Relaxed structures: Pm-3m CoGa(110) on Pmmn RuB2(110)

2 cells of CoGa(110) on 1 of RuB2(110), with [1-10] along [001]; the film is strained by +0.7% and −3.8% in the plane and +1.7% along its normal. The learned potential PET-MAD placed the film on the substrate, for up to three pairs of terminations. DFT then relaxed up to 6 Å on each side of the interface, with the rest of the substrate held and the rest of the film rigid, and the same atoms of each slab alone.

The interface (20 B, 12 Co, 12 Ga and 10 Ru atoms), relaxed in r2SCAN+rVV10:
54
Lattice="4.0377 0 0 0 5.4553 0 0 0 35.84" pbc="T T F"
B 2.603 1.454 6.631
B 1.439 4.181 6.631
Ru 0.62 0.614 7.024
Ru 3.424 3.344 7.024
B 1.445 2.57 7.293
B 2.6 5.298 7.288
B 1.463 0.214 8.917
B 2.577 2.943 8.917
Ru 0.616 2.172 9.43
Ru 3.424 4.9 9.431
B 2.571 1.389 9.871
B 1.47 4.117 9.87
B 1.463 1.726 11.348
B 2.575 4.454 11.348
Ru 3.42 0.954 11.824
Ru 0.618 3.682 11.824
B 1.463 0.182 12.299
B 2.575 2.91 12.299
B 2.57 0.542 13.777
B 1.476 3.269 13.779
Ru 3.433 2.484 14.25
Ru 0.615 5.213 14.253
B 1.479 1.718 14.735
B 2.571 4.445 14.733
B 2.583 2.1 16.27
B 1.476 4.829 16.268
Ru 0.608 1.359 16.628
Ru 3.452 4.082 16.621
B 2.554 0.521 17.249
B 1.512 3.259 17.247
Ga 0.036 0.096 18.936
Ga 0.029 2.827 18.938
Co 2.024 1.437 18.981
Co 2.079 4.163 18.987
Ga 2.06 0.136 21.004
Co 0.01 1.508 21.012
Ga 2.059 2.863 21.005
Co 0.072 4.236 21.011
Ga 0.043 0.146 23.035
Co 2.055 1.509 23.037
Ga 0.044 2.873 23.036
Co 2.07 4.237 23.037
Ga 2.063 0.146 25.079
Co 0.043 1.509 25.056
Ga 2.063 2.873 25.079
Co 0.043 4.237 25.056
Ga 0.04 0.146 27.098
Co 2.058 1.508 27.067
Ga 0.04 2.874 27.098
Co 2.058 4.236 27.067
Co 0.037 1.51 29.014
Co 0.037 4.238 29.014
Ga 2.057 0.147 29.316
Ga 2.057 2.874 29.316

The strained slab of Pm-3m CoGa(110) alone (12 Co and 12 Ga atoms), relaxed in r2SCAN+rVV10:
24
Lattice="4.0377 0 0 0 5.4553 0 0 0 24" pbc="T T F"
Ga 0.101 0.28 6.743
Ga 0.102 3.008 6.741
Co 2.119 1.644 7.046
Co 2.119 4.371 7.045
Ga 2.122 0.28 8.962
Co 0.103 1.642 8.989
Ga 2.122 3.007 8.963
Co 0.102 4.37 8.989
Ga 0.106 0.279 10.976
Co 2.124 1.643 11.005
Ga 0.106 3.007 10.975
Co 2.126 4.37 11.004
Ga 2.129 0.279 13.022
Co 0.11 1.643 12.999
Ga 2.129 3.007 13.022
Co 0.11 4.37 12.999
Ga 0.105 0.28 15.04
Co 2.124 1.642 15.009
Ga 0.105 3.007 15.04
Co 2.124 4.37 15.009
Co 0.103 1.644 16.957
Co 0.103 4.372 16.957
Ga 2.123 0.28 17.259
Ga 2.123 3.008 17.259
